Relaxed structures from a DFT study of these cases:
- Sn in place of one Al atom in the top plane of the Al/Rh-terminated RhAl(110) surface
- Sn in place of one Al atom 2.2 Å below the Al/Rh-terminated RhAl(110) surface
- Sn in place of one Al atom 4.3 Å below the Al/Rh-terminated RhAl(110) surface

They can include metastable forms, forms that only their symmetry keeps from distorting, and reference structures, such as a clean host or a free molecule. Many lattices were held, and may come from another functional. Learned potentials proposed many of the starting structures, and made any amorphous part.

A slab (35 Al, 36 Rh and 1 Sn atoms), relaxed in rev-vdW-DF2 with the first 24 atoms held:
72
Lattice="8.9631 0 0 -2.9877 8.4505 0 0 0 24.1" pbc="T T F"
Rh 4.482 0 5.5
Al 1.992 0.704 5.5
Rh -0.498 1.408 5.5
Al 5.975 2.113 5.5
Rh 3.486 2.817 5.5
Al 0.996 3.521 5.5
Rh -1.494 4.225 5.5
Al 4.979 4.929 5.5
Rh 2.49 5.634 5.5
Al 0 6.338 5.5
Rh -2.49 7.042 5.5
Al 3.984 7.746 5.5
Al 0 0 7.613
Rh 6.473 0.704 7.613
Al 3.984 1.408 7.613
Rh 1.494 2.113 7.613
Al -0.996 2.817 7.613
Rh 5.477 3.521 7.613
Al 2.988 4.225 7.613
Rh 0.498 4.929 7.613
Al -1.992 5.634 7.613
Rh 4.482 6.338 7.613
Al 1.992 7.042 7.613
Rh -0.498 7.746 7.613
Rh 4.481 0 9.719
Al 1.991 0.704 9.712
Rh -0.498 1.408 9.716
Al 5.976 2.113 9.712
Rh 3.486 2.816 9.719
Al 0.997 3.522 9.714
Rh -1.493 4.226 9.718
Al 4.979 4.93 9.714
Rh 2.49 5.634 9.724
Al 0.001 6.337 9.714
Rh 6.473 7.041 9.718
Al 3.983 7.745 9.714
Al 8.962 0 11.839
Rh 6.476 0.707 11.813
Al 3.984 1.408 11.843
Rh 1.492 2.11 11.813
Al -0.994 2.817 11.839
Rh 5.483 3.521 11.814
Al 2.992 4.215 11.847
Rh 0.499 4.93 11.82
Al -1.992 5.634 11.839
Rh 4.481 6.337 11.82
Al 1.988 7.052 11.847
Rh -0.503 7.746 11.814
Rh 4.478 0.001 13.898
Rh -0.497 1.408 13.892
Rh 3.49 2.816 13.897
Rh -1.487 4.228 13.897
Rh 2.49 5.634 13.89
Rh 6.467 7.039 13.897
Al 1.998 0.707 13.973
Al 5.97 2.11 13.973
Al 1.002 3.515 13.967
Al 4.983 4.922 13.968
Al -0.002 6.345 13.968
Al 3.978 7.753 13.967
Rh 6.502 0.719 15.965
Rh 1.468 2.097 15.965
Rh 5.52 3.531 15.967
Rh 0.508 4.934 15.958
Rh 4.472 6.333 15.958
Rh -0.539 7.736 15.967
Al 2.987 4.232 16.113
Al 1.994 7.035 16.113
Al 8.948 -0.001 16.151
Al -0.979 2.817 16.151
Al -1.991 5.634 16.156
Sn 3.985 1.408 16.667

A slab (35 Al, 36 Rh and 1 Sn atoms), relaxed in rev-vdW-DF2 with the first 24 atoms held:
72
Lattice="8.9631 0 0 -2.9877 8.4505 0 0 0 24.1" pbc="T T F"
Rh 4.482 0 5.5
Al 1.992 0.704 5.5
Rh -0.498 1.408 5.5
Al 5.975 2.113 5.5
Rh 3.486 2.817 5.5
Al 0.996 3.521 5.5
Rh -1.494 4.225 5.5
Al 4.979 4.929 5.5
Rh 2.49 5.634 5.5
Al 0 6.338 5.5
Rh -2.49 7.042 5.5
Al 3.984 7.746 5.5
Al 0 0 7.613
Rh 6.473 0.704 7.613
Al 3.984 1.408 7.613
Rh 1.494 2.113 7.613
Al -0.996 2.817 7.613
Rh 5.477 3.521 7.613
Al 2.988 4.225 7.613
Rh 0.498 4.929 7.613
Al -1.992 5.634 7.613
Rh 4.482 6.338 7.613
Al 1.992 7.042 7.613
Rh -0.498 7.746 7.613
Rh 4.482 0.002 9.721
Al 1.99 0.71 9.709
Rh -0.498 1.408 9.722
Al 5.975 2.113 9.715
Rh 3.486 2.817 9.722
Al 0.998 3.515 9.709
Rh 7.469 4.224 9.721
Al 4.978 4.929 9.714
Rh 2.491 5.632 9.721
Al 0 6.338 9.711
Rh -2.49 7.043 9.721
Al 3.985 7.747 9.714
Al 8.955 0.007 11.847
Rh 6.475 0.707 11.824
Al 3.984 1.418 11.847
Rh 1.494 2.113 11.832
Al 7.968 2.808 11.847
Rh 5.476 3.518 11.824
Al 2.996 4.219 11.848
Rh 0.506 4.909 11.801
Al 6.947 5.625 11.829
Rh 4.482 6.338 11.822
Al 2.017 7.051 11.83
Rh -0.505 7.767 11.802
Rh 4.5 0.043 13.909
Rh 8.46 1.407 13.919
Rh 3.491 2.819 13.919
Rh 7.451 4.183 13.909
Rh 2.534 5.613 13.91
Rh 6.43 7.063 13.909
Al 1.978 0.74 14.016
Al 5.976 2.113 13.999
Al 1.01 3.485 14.016
Al 4.991 4.926 14.001
Sn 0 6.338 14.022
Al 3.972 7.75 14.001
Rh 6.47 0.701 15.996
Rh 1.494 2.113 16.021
Rh 5.482 3.525 15.996
Rh 4.482 6.338 15.997
Rh 0.517 4.878 16.069
Rh -0.516 7.798 16.069
Al 8.945 0.005 16.214
Al 3.992 1.425 16.211
Al 7.96 2.802 16.211
Al 3.006 4.221 16.214
Al 6.949 5.63 16.288
Al 2.014 7.046 16.289

A slab (35 Al, 36 Rh and 1 Sn atoms), relaxed in rev-vdW-DF2 with the first 24 atoms held:
72
Lattice="8.9631 0 0 -2.9877 8.4505 0 0 0 24.1" pbc="T T F"
Rh 4.482 0 5.5
Al 1.992 0.704 5.5
Rh -0.498 1.408 5.5
Al 5.975 2.113 5.5
Rh 3.486 2.817 5.5
Al 0.996 3.521 5.5
Rh -1.494 4.225 5.5
Al 4.979 4.929 5.5
Rh 2.49 5.634 5.5
Al 0 6.338 5.5
Rh -2.49 7.042 5.5
Al 3.984 7.746 5.5
Al 0 0 7.613
Rh 6.473 0.704 7.613
Al 3.984 1.408 7.613
Rh 1.494 2.113 7.613
Al -0.996 2.817 7.613
Rh 5.477 3.521 7.613
Al 2.988 4.225 7.613
Rh 0.498 4.929 7.613
Al -1.992 5.634 7.613
Rh 4.482 6.338 7.613
Al 1.992 7.042 7.613
Rh -0.498 7.746 7.613
Rh 4.482 0 9.733
Al 1.991 0.695 9.718
Rh 8.464 1.406 9.73
Al 5.984 2.107 9.719
Rh 3.494 2.793 9.703
Al 0.969 3.511 9.697
Rh -1.494 4.225 9.73
Al 5.006 4.939 9.697
Rh 2.481 5.658 9.703
Al -0.008 6.344 9.719
Rh -2.489 7.045 9.73
Al 3.985 7.755 9.718
Rh 6.478 0.705 11.846
Rh 1.472 2.072 11.844
Rh 5.522 3.505 11.844
Rh 0.453 4.946 11.844
Rh 4.504 6.378 11.844
Rh -0.502 7.745 11.846
Al 0 0 11.869
Al 3.998 1.37 11.878
Al -0.987 2.81 11.87
Sn 2.988 4.225 11.875
Al 6.963 5.641 11.87
Al 1.978 7.08 11.878
Rh -0.497 1.406 13.938
Rh -1.494 4.225 13.937
Rh -2.49 7.044 13.938
Rh 4.482 0 13.95
Al 1.988 0.695 14.026
Al 5.987 2.108 14.025
Rh 3.499 2.781 13.986
Rh 2.477 5.669 13.987
Al -0.011 6.342 14.025
Al 3.987 7.756 14.026
Al 0.97 3.511 14.054
Al 5.005 4.939 14.054
Rh 6.477 0.706 16.019
Rh 1.494 2.107 16.024
Rh 5.481 3.516 16.023
Rh 0.494 4.934 16.023
Rh 4.481 6.343 16.024
Rh -0.502 7.744 16.019
Al 0 0 16.211
Al 3.988 1.396 16.241
Al -0.995 2.818 16.216
Al 2.987 4.225 16.233
Al 6.97 5.632 16.216
Al 1.988 7.054 16.241
